Relaxed structures: amorphous Al0.6Ho0.4O1.5 on GaN

The learned potential PET-MAD made the insulator by melting and quenching. DFT then relaxed each cell, the stacks only partly.

A cell of the glass alone (Al26Ho18O66), relaxed in r2SCAN:
110
Lattice="11.2848 -0.0682 -0.2043 -0.0682 11.1486 -0.0338 -0.2043 -0.0338 11.0013" pbc="T T T"
O 7.049 5.79 -0.044
O 10.966 6.635 0.033
O 6.582 8.951 0.248
Al 3.819 10.545 0.328
O 2.805 5.866 0.435
Al 3.723 4.37 0.453
Ho 8.781 7.126 0.588
Al 6.652 1.419 0.662
O 4.955 0.823 0.827
O 8.899 3.314 0.838
Ho 5.339 7.186 0.756
O 2.381 0.334 0.958
O 8.028 0.352 0.997
Ho 0.489 8.625 1.037
O 2.427 3.285 1.075
O 10.952 1.083 1.203
O 9.508 9.101 1.191
O 3.883 9.118 1.407
O 5.037 4.793 1.585
Ho 7.372 4.58 1.888
Al 1.018 0.316 2.141
O 6.831 2.399 2.14
Ho 1.323 5.291 2.115
O 9.274 5.745 2.186
O 7.159 7.454 2.227
Ho 7.599 9.676 2.258
Ho 9.186 1.79 2.384
O 1.691 7.399 2.435
Ho 3.433 1.798 2.467
Al 3.208 8.185 2.773
O 0.636 9.924 2.763
O 4.551 7.033 2.996
Al 4.718 4.814 3.401
O 2.921 4.914 3.486
O 7.616 0.471 3.594
O 1.697 1.128 3.555
O 4.783 2.999 3.632
Al 6.199 1.686 3.666
Al 9.9 5.133 3.672
Al 6.177 7.347 3.673
O 8.847 3.639 3.845
O 0.156 4.375 3.76
O 6.396 5.413 3.855
O 6.005 9.185 3.933
O 4.77 0.575 3.958
O 10.187 0.801 4.279
O 3.232 9.052 4.389
O 8.783 9.341 4.42
Al 4.685 10.114 4.588
Al 8.748 -0.034 4.846
O 9.929 6.475 4.838
Ho 0.561 10.599 4.844
O 6.646 2.356 5.23
Al 8.785 7.716 5.154
Al 2.85 4.926 5.254
O 6.963 7.297 5.31
Al 8.063 3.295 5.377
Ho 0.205 2.879 5.544
O 4.633 4.878 5.459
Al 6.291 5.621 5.843
O 2.208 6.419 5.835
Al 2.541 8.146 5.811
O 0.905 8.699 5.836
O 2.372 3.375 5.863
Ho 4.499 2.497 5.955
O 7.818 4.8 6.29
O 4.911 10.177 6.327
O 8.077 0.063 6.427
O 0.81 0.999 6.453
Ho 6.936 9.387 6.512
O 9.16 2.671 6.591
O 10.89 4.506 6.579
Ho 0.249 6.675 6.838
O 8.791 8.136 6.839
O 3.659 0.897 7.33
O 3.526 8.294 7.308
Al 9.284 4.402 7.382
O 5.727 5.985 7.539
Al 1.929 0.868 7.728
O 5.701 2.708 7.773
Al 3.775 10.154 7.809
Ho 7.814 1.558 8.107
Al 4.807 7.344 8.127
O 1.938 10.277 8.056
O 5.987 8.611 8.316
O 9.784 5.978 8.389
Al 9.452 7.756 8.365
O -0.194 8.327 8.391
O 8.364 3.814 8.859
O 1.278 6.029 8.922
O 7.526 10.751 9.08
O 2.052 1.808 9.174
Ho 6.183 4.465 9.173
Al 0.93 9.384 9.178
Ho 4.398 1.746 9.335
O 9.687 1.58 9.633
Al 6.906 9.226 9.64
O 4.107 10.541 9.58
O 4.198 6.903 9.689
O 8.511 8.373 9.663
Al -0.189 5.667 9.822
O 4.258 3.815 9.998
Al 2.45 6.8 9.976
O 6.52 2.158 10.121
Al 9.293 3.197 10.236
O 10.935 3.934 10.187
O 1.841 8.402 10.329
O 0.043 10.304 10.381
Ho 9.276 10.737 10.528
Ho 0.702 2.028 10.719

A cell of the glass alone (Al26Ho18O66), relaxed in r2SCAN:
110
Lattice="10.943 0.0242 0.05 0.0242 11.6512 -0.3633 0.05 -0.3633 10.9052" pbc="T T T"
Al 2.697 9.35 -0.192
O 7.312 7.818 -0.103
Ho 5.513 1.338 -0.017
O 2.518 7.685 0.106
Al 10.772 10.548 0.28
Ho 9.514 7.604 0.649
Ho 7.039 9.86 0.556
O 2.203 5.213 0.734
O 1.122 2.745 0.835
Al 8.763 3.52 0.762
O 5.637 5.149 1.279
Ho 4.063 6.652 1.283
O 3.08 10.275 1.262
Al 2.553 0.334 1.428
Al 10.833 1.642 1.408
O 5.537 11.29 1.392
O 10.234 4.747 1.47
O 9.18 2.086 1.71
Al 1.04 4.305 1.712
O 10.589 9.421 1.698
O 0.766 0.069 1.775
O 5.345 8.624 2.043
O 5.58 2.287 2.052
O 7.842 4.129 2.361
Al 6.066 3.927 2.546
Al 4.375 10.097 2.507
O 8.054 9.62 2.589
O 8.812 6.84 2.657
Al 9.185 5.173 2.843
Al 5.819 0.828 3.009
O 2.651 0.959 3.044
Al 9.72 10.029 3.106
O 0.275 2.213 3.239
O 3.942 6.379 3.308
O 1.478 4.577 3.355
Ho 7.072 7.877 3.433
Al 0.826 0.533 3.602
O 4.901 11.429 3.76
O 9.974 0.08 3.902
O 7.103 1.358 4.045
Ho 9.08 2.204 3.957
O 3.475 9.326 3.981
O 5.468 4.231 4.129
O 9.731 4.401 4.306
Al 3.974 7.69 4.434
Al 0.555 3.565 4.563
O 10.434 9.422 4.619
Ho 3.025 5.006 4.908
Ho 3.22 1.114 5.1
O 5.555 7.999 5.132
O 1.391 -0.156 5.177
O 2.176 2.93 5.325
O 2.67 7.101 5.439
O 8.012 8.13 5.397
Ho 1.64 9.005 5.505
Al 6.618 1.505 5.725
Al 6.146 4.344 5.735
Ho 5.12 10.225 5.683
O 10.543 2.226 5.81
O 0.722 4.838 5.937
O 7.192 5.746 5.901
Al 9.479 8.793 5.922
O 5.003 2.098 5.956
O 6.848 -0.09 6.324
O 7.378 3.034 6.253
Ho 9.564 5.67 6.277
Ho 10.573 0.106 6.618
Al 6.808 7.415 6.635
O 10.628 7.63 6.598
O 4.673 4.695 6.687
O 3.457 9.279 6.925
O 3.863 0.147 7.17
O 9.284 9.985 7.196
Ho 1.057 3.183 7.299
O 0.906 10.071 7.263
O 6.175 9.334 7.434
Al 4.563 1.742 7.644
O 9.671 4.337 7.932
O 5.338 7.073 7.858
O 8.137 7.073 7.96
Ho 7.505 11.028 7.968
O 3.083 2.52 8.121
Al 4.648 8.664 8.07
Al 4.755 5.474 8.234
O 9.013 1.046 8.272
Ho 2.519 10.991 8.337
O 0.736 1.094 8.36
Ho 7.953 2.932 8.463
O 6.049 1.487 8.573
Ho 10.631 8.658 8.57
O 6.302 5.005 9.195
O 1.088 4.309 9.292
O 3.478 5.473 9.379
Al 7.566 6.349 9.448
Al 10.286 1.272 9.482
O 3.952 9.372 9.502
Al 10.3 4.749 9.558
O 0.152 6.549 9.865
O 1.25 9.666 10.032
O 6.987 11.049 10.024
O 9.813 2.898 10.099
Al 1.888 5.851 10.133
Ho 2.649 2.918 10.198
O 8.79 5.355 10.311
O 9.484 9.202 10.368
O 4.685 2.949 10.465
Al 5.986 4.013 10.648
O 7.313 2.87 10.706
O 10.418 0.199 10.826
O 3.209 0.549 10.767

A cell of the glass alone (Al26Ho18O66), relaxed in r2SCAN:
110
Lattice="11.165 0.1541 0.0212 0.1541 11.1211 0.0028 0.0212 0.0028 11.4489" pbc="T T T"
Ho 1.284 3.522 0.272
Ho 3.167 9.749 0.414
Al 6.486 9.514 0.548
O 6.438 2.937 0.551
O 8.179 5.748 0.581
O 3.423 3.128 0.848
O 3.384 7.458 0.843
O 1.223 10.328 1.312
O 9.8 9 1.375
O 8.946 2.167 1.526
O 0.754 1.996 1.621
O 6.324 10.915 1.639
Ho 9.947 6.26 1.701
O 6.686 8.286 1.747
O 2.008 4.966 1.922
Al 2.442 6.63 2.021
Al 0.231 9.12 1.972
O 0.837 7.439 2.107
Ho 6.522 6.244 2.163
Ho 7.025 1.788 2.425
Al 10.392 2.479 2.416
Al 3.263 3.853 2.445
O 3.654 10.56 2.456
O 10.488 4.253 2.629
Ho 1.825 0.73 2.996
Al 5.265 10.678 3.041
Ho 8.182 9.195 3.069
O 4.504 4.932 3.184
O 8.394 6.783 3.16
O 8.35 0.239 3.434
O 3.032 2.565 3.627
O 0.322 9.267 3.721
O 2.757 6.989 3.76
O 5.421 1.019 4.004
O 10.696 1.643 3.994
Al 1.042 7.556 4.042
O 6.891 3.312 4.077
O 6.067 9.607 4.186
Al 10.773 4.677 4.298
O 11.183 6.371 4.415
O 5.824 6.937 4.469
Al 4.186 6.186 4.634
Al 9.21 0.787 4.824
Ho 4.811 3.159 4.878
O 9.194 4.766 5.008
O 8.84 8.65 5.048
O 1.851 11.064 5.247
Al 8.013 3.568 5.407
Ho 8.043 6.605 5.361
Al 0.502 9.869 5.35
Al 5.42 8.538 5.465
Al 5.836 0.303 5.61
O 0.553 3.899 5.628
O 1.118 8.224 5.782
O 8.854 2.14 5.921
O 4.099 4.953 5.92
O 3.977 7.634 6.042
O 7.685 11.05 6.012
O 10.404 11.016 6.021
O 4.633 10.341 6.11
Ho 0.425 1.86 6.25
Al 8.129 9.402 6.414
O 5.44 1.818 6.534
O 7.228 4.588 6.633
Al 3.067 10.961 6.566
Ho 0.223 5.831 6.732
O 6.691 8.398 6.708
Al 2.514 8.071 6.866
O 9.452 6.866 7.125
O 2.465 1.283 7.438
O 2.383 9.656 7.596
O 2.067 6.665 7.768
Ho 8.629 0.789 7.9
Ho 4.235 5.797 8.026
O 10.514 2.005 8.05
O 8.762 9.488 8.078
Al 5.737 1.667 8.278
Al 7.359 4.244 8.312
O 6.469 11.192 8.499
Al 9.168 7.774 8.58
O 7.284 2.517 8.662
O 0.126 5.071 8.693
O 4.715 7.572 9.017
Ho 6.366 9.099 9.046
Al 2.902 1.505 9.178
O 4.434 2.396 9.235
O 6.037 4.961 9.188
Al 1.924 10.019 9.284
O 7.704 7.287 9.434
O 8.524 4.69 9.624
O 0.433 10.827 9.584
Al 11.02 1.628 9.693
O 10.501 8.023 9.676
O 1.538 2.229 9.94
Ho 1.262 6.664 9.893
O 3.213 11.037 9.938
Al 10.269 4.739 9.99
O 9.234 0.868 10.08
O 3.324 5.604 10.152
O 2.079 8.617 10.28
Al 7.281 5.947 10.488
O 10.451 3.13 10.665
Ho 9.838 9.886 10.697
Al 4.397 7.153 10.78
O 7.707 9.737 10.787
Ho 8.32 2.606 10.946
Ho 4.856 3.882 10.907
O 5.13 8.979 11.049
O 11.153 5.579 11.315
O 5.708 6.077 11.454

A cell of the glass alone (Al26Ho18O66), relaxed in r2SCAN:
110
Lattice="11.4679 -0.1992 -0.1643 -0.1992 11.4337 -0.1108 -0.1643 -0.1108 10.8096" pbc="T T T"
O 3.354 10.088 -0.136
O 9.675 7.279 0.026
Ho 4.763 0.61 0.228
Al 1.495 5.177 0.178
O 4.166 6.653 0.287
Al -0.085 7.976 0.287
Ho 10.52 11.018 0.256
O 0.725 3.606 0.393
O 6.786 11.291 0.503
O 5.576 2.706 0.55
O 2.819 1.488 0.736
O 5.948 8.772 1.121
O 10.054 1.547 1.161
O 8.872 9.878 1.261
Al 11.122 2.907 1.51
Ho 3.879 9.013 1.57
O 2.182 5.59 1.82
Al 7.163 9.834 1.793
O 0.612 10.907 1.841
O 7.771 3.444 1.911
Al 3.941 5.924 1.913
Ho 8.166 1.296 2.095
Al 6.009 3.414 2.093
O 0.068 8.118 2.058
O 10.51 4.474 2.167
O 4.154 11.232 2.207
Ho 9.301 7.918 2.352
O 5.217 4.895 2.479
O 8.03 6.158 2.637
Ho 2.359 0.782 2.685
Al 8.814 4.592 2.715
O 0.587 2.219 2.979
O 6.813 11.09 2.963
O 4.314 7.318 3.09
Al 0.645 9.712 3.13
O 2.263 8.918 3.206
O 6.056 2.064 3.316
Ho 0.569 6.153 3.329
O 7.488 8.706 3.33
Al 5.494 0.388 3.495
O 10.502 9.56 3.777
Ho 6.44 6.859 4.062
O 8.929 1.015 4.181
O 3.072 2.4 4.191
Al 1.42 2.97 4.283
Al 3.114 7.868 4.302
O 8.768 4.066 4.386
O 10.314 6.925 4.371
O 1.218 11.068 4.434
O 0.689 4.494 4.637
Ho 10.964 0.524 4.748
O 2.232 6.476 4.788
Ho 7.601 10.415 4.938
O 5.053 11.038 4.864
Al 10.438 8.524 5.218
Ho 7.483 2.515 5.318
O 4.867 6.007 5.681
O 0.673 2.349 5.827
Al 3.838 2.59 5.832
O 3.543 8.614 5.825
Ho 9.488 5.41 5.907
O 7.553 6.456 5.923
O 6.334 8.959 6.031
O 9.05 9.183 6.017
Al 4.854 9.826 6.029
O 5.485 3.192 6.076
Al 3.206 5.711 6.058
O 0.418 8.668 6.323
Al 0.908 4.022 6.355
O 2.73 4.011 6.371
O 7.393 0.664 6.491
O 3.492 1.078 6.639
Ho 1.526 10.596 6.619
O 11.132 -0.156 6.829
O 8.114 4.018 6.949
Ho 6.194 5.097 7.161
O -0.033 5.15 7.193
Ho 7.83 8.092 7.416
O 2.733 6.445 7.626
O 4.119 10.106 7.588
Al 3.522 8.265 7.715
O 9.293 1.907 7.923
O 9.791 6.944 7.92
Ho 0.533 7.15 7.999
Al 4.124 0.43 8.132
Al 10.283 0.502 8.237
Al 7.533 1.041 8.179
O 1.989 8.843 8.361
Al 8.641 3.408 8.528
O 4.657 7.346 8.71
O 2.358 0.056 8.822
O 6.027 0.183 8.932
O 7.426 6.27 8.867
O 7.04 2.646 8.959
O 8.698 -0.205 9.065
O 5.075 4.689 9.093
O 4.131 1.9 9.205
Al 3.666 5.802 9.308
O 6.986 8.916 9.293
Al 9.129 6.149 9.41
Al 5.423 3.049 9.646
O 9.441 4.471 9.565
O -0.065 0.884 9.716
Al 1.784 10.008 9.66
Al 7.002 10.562 9.707
Ho 1.822 2.173 9.838
O 2.469 4.552 9.763
O 0.645 6.575 10.305
Ho 6.087 7.247 10.282
O 0.201 9.387 10.278

A cell of the glass alone (Al26Ho18O66), relaxed in r2SCAN:
110
Lattice="11.3462 -0.1332 -0.1457 -0.1332 11.2541 -0.1335 -0.1457 -0.1335 11.166" pbc="T T T"
O 6.785 0.196 0.007
O 5.019 2.571 0.015
O 10.225 6.458 -0.04
O 9.271 9.676 0.088
O 4.195 8.312 0.29
O 2.771 0.935 0.379
O 2.713 5.791 0.447
Al 9.233 7.909 0.429
Ho 0.766 2.428 0.492
Ho 5.896 7.051 0.544
O 1.516 8.738 0.584
O 7.416 3.421 0.695
Al 7.722 10.365 0.738
Al 2.751 7.508 0.8
O 10.495 3.565 1.021
Al 10.328 11.021 1.043
Al 10.384 5.265 1.356
O 6.656 9.187 1.539
Ho 6.161 1.701 1.73
O 8.847 0.185 1.969
O 2.008 3.482 2.15
Al 7.481 4.41 2.117
O 9.637 7.872 2.089
Al 2.201 5.299 2.185
O 0.057 1.325 2.311
O 6.037 5.422 2.292
O 8.925 5.316 2.404
O 0.471 5.845 2.433
O 2.593 7.264 2.494
O -0.148 10.247 2.519
Ho 0.529 8.18 2.636
Ho 9.684 2.408 2.832
O 4.65 2.824 2.949
O 7.463 2.955 3.13
Al 6.271 9.767 3.164
Al 2.93 2.548 3.349
O 5.992 0.246 3.429
Al 0.97 0.286 3.451
O 2.663 0.751 3.507
Al 4.968 4.504 3.482
O 3.389 5.237 3.589
Ho 8.689 7.147 3.894
O 7.653 9.112 4.033
O 4.893 9.15 4.098
Ho 9.448 10.336 4.144
O 10.894 2.942 4.449
O 1.76 9.025 4.373
Ho 3.373 7.346 4.523
O 10.516 8.052 4.54
O 8.825 1.129 4.662
Ho 4.077 11.099 4.866
O 2.592 3.026 5.024
O 5.787 4.176 5.015
O 5.565 6.854 4.972
O 0.244 0.217 5.073
Ho 6.846 2.166 5.103
Ho 0.99 4.479 5.35
O 8.218 5.597 5.359
Al 0.707 8.171 5.521
O 1.505 6.62 5.566
Al 6.485 5.605 5.722
Al 5.718 8.552 5.692
O 5.007 1.543 6.014
Ho 10.179 1.808 6.169
O 6.089 10.343 6.273
O 9.275 10.251 6.299
O 7.263 8.083 6.513
O 4.118 8.391 6.549
Al 0.781 10.938 6.485
O 10.532 4.476 6.576
O 2.659 0.09 6.724
O 8.226 3.137 6.76
Al 8.841 4.898 6.848
Al 7.694 9.798 6.79
O 0.72 9.19 6.942
Ho 3.441 2.692 6.985
O 1.444 3.648 7.442
O 6.715 5.439 7.47
O 0.006 0.646 7.733
O 4.02 4.539 8.061
Al -0.073 4.061 8.22
Al 3.014 11.021 8.24
O 8.386 0.774 8.286
O 9.112 5.968 8.307
Al 4.016 8.24 8.28
Al 8.364 2.498 8.44
Al 5.396 5.405 8.588
Ho 7.481 7.435 8.572
Al 1.05 8.655 8.615
O 7.673 9.648 8.603
O 10.035 2.914 8.735
O 2.442 7.582 8.837
Ho 9.877 10.695 8.817
O 3.837 1.286 8.897
O 5.262 7.169 8.9
O 4.261 9.928 8.912
Ho 6.354 0.204 9.045
O 6.772 2.592 9.149
O 10.805 8.119 9.066
O 1.682 10.241 9.133
O 0.344 5.403 9.26
Al 10.433 6.419 9.387
Ho 2.44 5.138 9.48
O 2.111 3.152 10.22
O 5.687 5.068 10.289
Al 3.364 1.977 10.489
Al 6.168 3.412 10.55
O 10.783 0.359 10.806
O 7.6 7.335 10.791
Ho 2.798 10.011 10.994

A cell of the glass alone (Al26Ho18O66), relaxed in r2SCAN:
110
Lattice="11.5515 -0.2313 -0.1272 -0.2313 11.2194 0.0553 -0.1272 0.0553 11.0451" pbc="T T T"
Ho 3.904 2.586 0.089
Ho 4.389 7.392 0.243
Al 10.08 10.949 0.205
Ho 7.096 1.462 0.483
O 2.661 4.439 0.489
O 2.272 6.869 0.751
Ho 8.041 7.979 0.935
O 0.056 8.455 0.858
O 3.32 9.391 0.982
O 9.452 9.608 1.146
O 11.408 0.384 1.374
Al 1.083 1.897 1.385
O 5.451 2.908 1.734
O 5.871 8.549 1.666
O 5.69 0.269 1.811
O 2.669 1.398 1.923
O 8.528 2.102 1.923
Al 1.277 7.716 1.942
Al 4.664 9.927 1.937
Al 2.804 5.341 2.044
O 4.425 6.152 2.02
Al 10.606 8.812 2.339
O 0.344 2.938 2.539
O 9.584 7.349 2.575
Al 5.39 1.632 2.922
O 1.326 6.174 2.906
O 7.659 4.915 3.029
Ho 10.271 1.163 3.199
Al 8.067 3.204 3.238
O 3.273 4.123 3.236
Ho 11.036 4.508 3.251
Ho 5.396 4.699 3.308
O 0.744 8.78 3.271
Al 5.895 8.333 3.473
O 4.562 9.461 3.641
O 10.215 10.015 3.684
O 7.533 8.85 3.784
O 6.714 2.313 3.977
O 9.592 3.114 4.074
Ho 2.234 2.452 4.154
O 4.359 1.558 4.334
Ho 8.432 6.686 4.302
O 5.871 6.838 4.428
Al 8.805 9.685 4.67
O 0.894 4.283 4.831
O 0.082 1.376 5
O 10.466 5.868 5.005
Ho 1.265 6.616 5.233
O 8.891 0.11 5.273
Ho 0.545 10.274 5.271
Al 5.603 2.162 5.52
O 5.537 3.977 5.498
Ho 4.144 10.493 5.537
O 2.463 0.309 5.583
O 6.17 0.395 5.793
O 8.071 5.228 5.933
O 3.278 6.289 5.898
Al 4.889 6.974 5.924
O 9.119 8.414 5.853
O 2.592 3.178 6.293
Al 9.732 4.909 6.328
O 1.448 8.529 6.292
Al 0.85 3.711 6.513
O 4.636 8.579 6.452
Al 7.68 0.225 6.55
O 10.607 3.45 6.65
Ho 10.423 1.284 6.673
Al 6.593 4.73 6.663
O 11.118 10.532 7.05
O 5.499 5.97 7.246
O 5.09 2.209 7.313
O 1.123 5.36 7.277
Ho 3.562 4.796 7.547
Ho 2.944 1.409 7.562
O 8.005 1.538 7.648
Al 8.879 8.573 7.575
O 8.07 10.186 7.742
O 3.716 10.648 7.723
O 0.771 2.256 7.886
Ho 2.902 8.399 7.926
O 9.848 5.623 7.978
O 7.099 3.991 8.164
O 7.567 7.554 8.155
Al 6.475 2.308 8.478
Al -0.047 5.65 8.579
O 10.239 8.5 8.749
Al -0.081 10.017 8.687
O 2.976 3.226 9.061
O 1.567 9.639 9.171
O 6.326 0.346 9.286
Ho 7.951 5.726 9.253
O 3.133 6.377 9.279
Al 6.42 8.224 9.326
Al 4.542 10.733 9.251
Al 1.253 2.981 9.413
Al 7.7 10.85 9.36
O 4.797 8.95 9.474
O 0.465 6.903 9.699
O 0.534 4.502 9.784
O 11.099 10.697 9.995
O 3.659 0.546 10.094
O 5.913 2.721 10.142
O 7.438 9.342 10.219
Al 10.707 7.595 10.284
Al 1.827 5.788 10.414
O 8.792 0.611 10.476
O 6.367 6.864 10.464
O 1.339 1.899 10.738
O 9.231 6.756 10.711
Ho 1.691 10.787 11.047
